Relaxed structures: amorphous Si60Ba40 oxide

A learned potential made each cell by melting and quenching, and DFT then relaxed it at 0 K.

A cell of the glass, with its volume free (Ba16O62Si23), relaxed in r2SCAN+rVV10:
101
Lattice="11.7048 0 0 0 11.7048 0 0 0 11.7048" pbc="T T T"
O 4.17 10.428 0.022
O 0.343 1.816 0.053
O 6.695 11.271 0.106
Si 6.914 5.466 0.346
O 6.466 3.943 0.426
Si 2.912 11.386 0.388
O 8.497 5.71 0.486
O 3.757 7.564 0.608
Ba 1.136 7.671 0.949
Si 5.596 10.344 0.875
O 1.696 10.51 1.036
O 2.684 4.567 1.086
O 6.025 8.808 1.082
O 9.231 10.317 1.387
O 3.368 0.793 1.47
O 6.046 6.31 1.459
Si 11.674 2.09 1.607
Si 4.983 7.565 1.632
O 10.141 2.485 1.738
O 10.06 7.829 1.95
O 5.685 1.85 2.264
O 5.326 10.97 2.347
O 0.381 0.705 2.39
O 0.847 3.221 2.399
Si 9.951 9.361 2.433
Ba 8.151 0.891 2.477
Si 0.941 10.901 2.457
Si 4.625 0.751 2.553
Si 1.913 4.497 2.579
Ba 10.187 5.348 2.557
O 11.556 9.762 2.672
O 1.129 5.878 2.83
Ba 5.464 4.19 3.073
O 4.703 7.633 3.204
O 2.051 10.733 3.61
O 2.894 4.181 3.806
O 7.824 5.262 3.765
O 9.166 9.458 3.886
O 3.999 0.769 4.055
O 9.909 0.255 4.294
O 7.5 2.674 4.531
Ba 7.04 7.602 4.627
Ba 11.535 2.051 4.832
Si 8.2 4.085 4.823
Si 2.908 11.491 4.766
O 9.82 4.005 4.956
Ba 2.895 6.838 5.026
Si 9.551 10.604 5.046
O 3.668 10.253 5.545
O 5.226 5.465 5.601
O 1.999 0.647 5.739
O 0.57 7.557 5.847
O 10.888 9.926 5.807
O 8.305 10.75 6.037
O 9.53 7.633 6.118
O 7.658 4.624 6.336
Si 10.969 8.333 6.269
Ba 3.107 3.197 6.444
O 5.676 8.896 6.705
Si 4.775 10.18 6.75
Si 6.072 4.868 6.832
O 5.454 11.694 7.01
O 10.883 0.955 7.129
Ba 8.035 1.499 7.133
O 0.546 3.26 7.135
Ba 10.183 5.252 7.213
O 5.486 3.507 7.463
O 2.737 5.739 7.637
Ba 1.037 10.973 7.688
Ba 8.194 9.146 7.932
Si 11.35 2.236 8
O 6.241 6.038 8.029
O 11.132 8.634 7.984
O 3.873 10.395 8.203
Si 4.506 0.258 8.383
O 3.475 1.436 8.37
O 10.066 2.969 8.61
O 0.229 6.183 8.92
Si 1.897 6.207 8.87
O 8.615 6.723 9.093
O 1.817 7.909 9.13
O 0.598 1.524 9.198
Si 7.345 5.758 9.243
Si 0.114 7.834 9.228
O 7.599 4.191 9.395
O 8.107 11.657 9.411
O 5.514 0.416 9.659
Ba 4.539 7.995 9.784
O 6.496 9.583 9.878
Ba 5.148 3.205 10.048
Si 6.801 11.149 10.142
O 2.479 5.626 10.31
Si 1.42 1.732 10.55
O 2.272 3.111 10.638
O 6.446 6.22 10.605
O 11.252 8.284 10.619
O 2.351 0.405 10.758
Ba 9.567 3.581 10.968
Si 1.821 4.54 11.384
Ba 8.707 8.269 11.45
O 0.282 4.803 11.645

A cell of the glass, with its volume free (Ba15O61Si23), relaxed in r2SCAN+rVV10:
99
Lattice="11.7057 0 0 0 11.7057 0 0 0 11.7057" pbc="T T T"
O 0.321 0.686 0.042
Si 11.539 2.161 0.348
Si 8.775 3.315 0.303
O 9.896 2.123 0.482
Si 2.889 6.974 0.622
O 9.297 4.754 0.668
O 11.158 7.279 0.708
Ba 8.297 7.641 0.746
Si 0.302 8.61 0.737
O 1.969 8.338 0.869
Ba 2.944 3.642 0.982
O 6.6 0.274 1.149
O 7.493 2.702 1.12
O 9.482 9.943 1.104
Si 5.623 10.607 1.183
O 0.481 2.924 1.608
O 6.456 9.381 1.757
O 5.033 2.326 1.852
Si 6.516 1.702 2.022
O 4.258 10.894 2.003
O 3.537 6.536 2.067
O 0.089 9.521 2.106
Ba 11.026 5.368 2.464
Si 10.258 10.193 2.481
O 8.889 6.719 3.055
O 10.429 11.647 3.08
Ba 2.49 9.503 3.426
O 6.884 1.332 3.539
O 1.969 4.9 3.459
Si 3.182 5.971 3.598
O 9.441 9.29 3.619
Ba 11.659 1.745 4.093
O 4.501 5.154 4.146
Si 9.33 7.731 4.191
Ba 6.918 10.317 4.208
Ba 4.331 1.951 4.351
O 2.831 7.22 4.553
O 2.131 0.381 4.653
O 10.716 7.374 4.9
O 8.118 7.992 5.343
O 5.947 3.495 5.54
O 10.709 3.708 5.636
Si 5.268 4.916 5.593
Ba 0.88 5.971 5.829
O 1.503 9.751 5.836
O 6.309 6.114 5.874
Ba 7.824 1.845 6.045
O 5.699 8.744 6.037
Si 1.821 11.305 6.041
O 5.582 0.384 6.164
Si 6.782 7.6 6.257
O 0.556 0.397 6.743
O 4.07 4.97 6.736
O 9.633 11.532 6.896
O 3.183 11.327 6.977
Si 10.437 4.225 7.136
Ba 3.241 8.537 7.338
Ba 9.982 8.471 7.344
Si 4.597 0.31 7.414
O 10.401 5.794 7.4
Si 10.966 0.079 7.697
O 9.182 3.423 7.807
O 7.374 7.538 7.804
O 4.171 1.773 8.022
O 0.015 3.733 8.115
O 2.095 6.058 8.058
Si 3.467 5.296 8.215
O 6.88 2.531 8.414
O 0.394 8.098 8.74
O 11.28 10.536 8.744
O 5.17 11.241 8.736
O 10.852 1.323 8.794
O 1.696 1.886 8.855
Si 7.959 3.59 8.867
O 7.528 5.135 8.851
O 4.524 6.31 8.957
Si 0.228 2.486 9.114
Si 3.203 2.363 9.181
O 3.367 3.975 9.155
Si 7.76 6.7 9.17
O 5.109 8.772 9.368
Si 0.678 9.486 9.449
O 2.181 9.987 9.391
O 9.146 7.193 9.748
Si 5.845 10.172 9.781
O 7.406 10.338 9.873
Ba 11.568 5.933 9.978
Si 5.069 7.315 10.083
O 8.361 3.174 10.412
O 6.618 6.955 10.377
Ba 6.078 1.554 10.544
O 0.104 3.07 10.642
O 3.569 1.883 10.67
Ba 9.589 11.368 10.863
O 0.173 9.503 11.061
O 5.184 10.559 11.26
O 4.194 7.388 11.425
Ba 2.543 11.248 11.542
O 2.044 5.804 11.677

A cell of the glass, with its volume free (Ba16O62Si23), relaxed in r2SCAN+rVV10:
101
Lattice="11.6063 0 0 0 11.6063 0 0 0 11.6063" pbc="T T T"
O 6.183 0.326 0.113
Ba 4.125 5.648 0.371
O 2.043 10.455 0.398
O 8.443 1.206 0.827
O 2.18 7.785 0.838
Ba 0.612 2.945 0.964
Ba 4.294 1.647 1.104
O 11.355 11.54 1.272
Si 7.064 0.212 1.448
Ba 7.836 3.85 1.43
O 9.133 8.135 1.382
O 8.021 10.447 1.605
Si 1.267 11.223 1.639
O 2.085 4.978 1.995
Ba 11.48 7 2.02
O 2.084 0.927 2.093
O 6.473 8.132 2.096
Si 7.898 8.865 2.117
O 10.445 4.718 2.178
O 5.311 4.038 2.288
O 5.713 11.128 2.437
Ba 4.057 9.102 2.511
O 6.935 1.397 2.663
O 1.474 10.055 2.835
O 3.954 6.552 3.26
Si 2.764 5.468 3.364
Ba 9.646 0.664 3.495
O 11.482 2.663 3.477
Si 10.378 3.845 3.567
O 10.71 9.448 3.579
Si 5.783 0.592 3.737
O 8.874 3.271 3.701
Si 4.953 3.655 3.809
O 8.16 9.028 3.816
O 4.843 2.01 3.938
O 3.367 4.135 4.195
O 1.506 6.151 4.247
Si 0.559 9.962 4.189
Ba 6.456 6.758 4.416
O 9.871 7.177 4.432
O 4.433 11.321 4.412
Si 9.58 8.783 4.542
Ba 1.975 1.655 4.761
O 6.94 0.324 4.911
O 10.631 4.742 4.942
O 0.359 11.337 4.895
O 5.863 4.295 4.968
O 1.117 8.656 4.999
O 3.945 9.027 5.435
Si 1.274 7.132 5.504
Si 10.154 6.098 5.662
Si 4.143 10.641 5.839
O 9.71 1.384 5.917
O 9.755 9.348 6.031
Ba 8.002 3.323 6.266
O 11.54 6.727 6.359
Si 6.794 0.084 6.524
O 2.512 7.052 6.545
O 2.893 11.301 6.542
O 8.862 6.004 6.561
O 5.159 6.951 6.618
Si 3.918 7.934 6.649
O 5.517 10.648 6.719
Ba 4.29 4.57 7.22
O 7.978 10.772 7.168
Si 10.501 1.261 7.257
O 0.502 1.733 7.298
O 1.457 4.358 7.292
O 6.548 1.397 7.355
Si 9.413 10.088 7.488
O 10.542 11.296 7.797
O 3.722 8.78 8.033
Si 1.223 3.011 8.074
O 9.845 2.427 8.264
O 2.688 2.397 8.437
O 6.795 4.424 8.355
O 9.393 9.025 8.67
Ba 1.897 11.03 8.743
Ba 0.778 6.371 8.927
Ba 7.871 6.71 8.963
O 4.937 3.115 9.499
O 0.395 3.223 9.488
Si 10.34 3.386 9.506
O 10.027 4.941 9.508
O 3.482 6.561 9.477
Si 4.21 8.007 9.451
Ba 6.052 10.98 9.494
O 5.782 8.143 9.642
Si 3.547 2.332 9.848
Si 6.436 3.758 9.771
O 8.657 0.168 9.992
O 3.739 0.767 10.12
O 7.382 2.53 10.309
O 0.821 8.786 10.304
O 3.494 9.062 10.52
Si 8.545 1.503 10.827
O 9.881 2.549 10.849
O 6.422 4.849 10.957
O 2.882 3.158 11.066
Ba 10.008 9.98 11.171
Si 2.062 8.93 11.335

A cell of the glass, with its volume free (Ba15O61Si23), relaxed in r2SCAN+rVV10:
99
Lattice="11.5995 0 0 0 11.5995 0 0 0 11.5995" pbc="T T T"
O 3.763 5.429 0.07
O 1.668 9.925 0.064
Si 7.499 2.543 0.6
O 8.522 1.164 0.748
Ba 0.247 0.407 0.843
Si 4.782 6.393 0.922
O 11.009 5.601 0.974
O 6.111 2.071 1.221
O 8.209 3.787 1.325
Ba 1.084 7.688 1.387
Ba 8.316 6.362 1.474
O 10.543 9.039 1.465
O 3.75 7.361 1.762
O 5.811 5.67 1.884
Ba 4.332 0.255 1.991
O 6.998 11.085 2.173
Si 8.255 0.574 2.269
O 1.968 1.184 2.476
O 9.549 11.146 2.61
O 8.194 8.9 2.651
Si 9.746 9.494 2.744
O 5.64 8.908 2.783
Ba 10.546 3.959 2.916
Si 4.131 8.282 3.101
O 1.672 3.792 3.188
O 3.082 9.487 3.153
Si 6.913 9.793 3.228
O 8.199 1.657 3.403
Ba 6.275 3.55 3.369
Si 2.387 2.377 3.47
O 4.028 2.427 3.618
O 9.561 6.493 3.96
O 0.597 7.208 4.212
O 10.323 9.079 4.194
O 4.174 7.311 4.374
Si 10.652 7.461 4.622
O 10.994 2.366 4.679
O 7.019 10.233 4.734
Ba 2.47 5.359 4.979
O 2.091 1.937 5.087
O 0.392 11.34 5.195
Ba 9.409 0.286 5.362
Ba 1.947 9.273 5.443
Ba 6.576 6.967 5.512
O 7.385 4.412 5.675
Si 1.111 0.946 5.909
Si 11.076 3.073 6.107
O 0.205 4.477 6.317
O 10.608 7.607 6.304
Ba 4.511 1.752 6.383
O 7.178 1.788 6.365
Si 7.889 3.216 6.608
O 9.545 3.006 6.7
O 4.076 4.124 6.812
O 8.101 8.463 6.885
O 4.745 8.927 6.94
O 2.274 0.229 6.954
O 0.222 1.854 6.998
O 2.54 7.41 7.269
Si 9.47 7.946 7.457
Ba 6.663 10.509 7.476
O 4.975 6.387 7.67
Si 4.028 7.779 7.785
O 9.29 11.374 7.948
Si 4.433 4.911 8.141
O 7.794 3.577 8.22
Ba 0.611 6.117 8.199
O 0.33 10.742 8.152
O 9.357 6.515 8.274
Si 1.732 11.469 8.453
O 10.163 8.934 8.573
Si 10.42 10.554 8.744
O 4.212 1.513 8.912
O 3.085 5.063 9.093
O 5.479 4.267 9.223
O 2.725 10.432 9.212
Ba 9.981 2.094 9.348
O 1.597 1.199 9.412
O 4.053 7.994 9.419
Si 7.026 4.002 9.546
Si 9.143 6.117 9.848
O 6.456 9.272 9.797
Si 3.121 1.619 10.035
O 10.373 4.995 10.046
O 7.722 5.356 10.111
O 10.402 11.087 10.268
Si 5.173 8.584 10.442
O 7.395 2.784 10.564
Si 2.824 4.622 10.65
O 2.956 3.027 10.834
O 1.261 5.089 10.814
Si 2.926 10.427 10.85
O 9.219 7.326 10.854
O 3.207 0.446 11.216
O 4.322 9.716 11.301
Ba 8.493 9.71 11.261
Si 11.352 4.606 11.375
O 5.604 7.388 11.49
O 11.233 3.028 11.59
